Relaxed surfaces of NiBi2Pb2 (P4bm)

Miller indices refer to the conventional cell with roughly a = 6.5 Å, c = 6.0 Å. A slab's termination, or an adsorbate's site, needn't be the most stable one. Unless it was free, the lattice is the bulk crystal's, which may come from another functional.

A (001) slab (8 Bi, 4 Ni and 8 Pb atoms), relaxed in r2SCAN with the first 10 atoms held:
20
Lattice="6.6097 0 0 0 6.6097 0 0 0 23.6226" pbc="T T F"
Pb 4.616 1.312 6.026
Pb 1.312 1.993 6.026
Pb 5.298 4.616 6.026
Pb 1.993 5.298 6.026
Ni 0 0 7.71
Ni 3.305 3.305 7.71
Bi 2.164 1.14 8.973
Bi 5.469 2.164 8.973
Bi 1.14 4.445 8.973
Bi 4.445 5.469 8.973
Pb 4.579 1.274 12.15
Pb 1.274 2.031 12.15
Pb 5.335 4.579 12.15
Pb 2.031 5.335 12.15
Ni 0 0 13.756
Ni 3.305 3.305 13.756
Bi 2.183 1.122 15.062
Bi 5.488 2.183 15.062
Bi 1.122 4.427 15.062
Bi 4.427 5.488 15.062

A (001) slab with H added as an adsorbate (8 Bi, 1 H, 4 Ni and 8 Pb atoms), relaxed in r2SCAN with the first 10 atoms held:
21
Lattice="6.6097 0 0 0 6.6097 0 0 0 23.6226" pbc="T T F"
Bi 2.183 1.122 6.061
Bi 5.488 2.183 6.061
Bi 1.122 4.427 6.061
Bi 4.427 5.488 6.061
Ni 0 0 7.367
Ni 3.305 3.305 7.367
Pb 4.579 1.274 8.973
Pb 1.274 2.031 8.973
Pb 5.335 4.579 8.973
Pb 2.031 5.335 8.973
Bi 2.174 1.119 12.195
Bi 5.491 2.174 12.195
Bi 1.119 4.436 12.195
Bi 4.436 5.491 12.195
Ni 3.305 3.305 13.411
Ni 0 0 13.548
H 0 0 15.06
Pb 4.432 1.239 15.077
Pb 1.239 2.178 15.077
Pb 5.37 4.432 15.077
Pb 2.178 5.37 15.077

A (001) slab with H added as an adsorbate (8 Bi, 1 H, 4 Ni and 8 Pb atoms), relaxed in r2SCAN with the first 10 atoms held:
21
Lattice="6.6097 0 0 0 6.6097 0 0 0 23.6226" pbc="T T F"
Pb 4.616 1.312 6.026
Pb 1.312 1.993 6.026
Pb 5.298 4.616 6.026
Pb 1.993 5.298 6.026
Ni 0 0 7.71
Ni 3.305 3.305 7.71
Bi 2.164 1.14 8.973
Bi 5.469 2.164 8.973
Bi 1.14 4.445 8.973
Bi 4.445 5.469 8.973
Pb 4.625 1.278 12.23
Pb 1.278 1.984 12.23
Pb 5.332 4.625 12.23
Pb 1.984 5.332 12.23
Ni 3.305 3.305 13.71
Ni 0 0 14.131
Bi 2.266 1.205 15.189
Bi 5.405 2.266 15.189
Bi 1.205 4.343 15.189
Bi 4.343 5.405 15.189
H 0 0 15.613
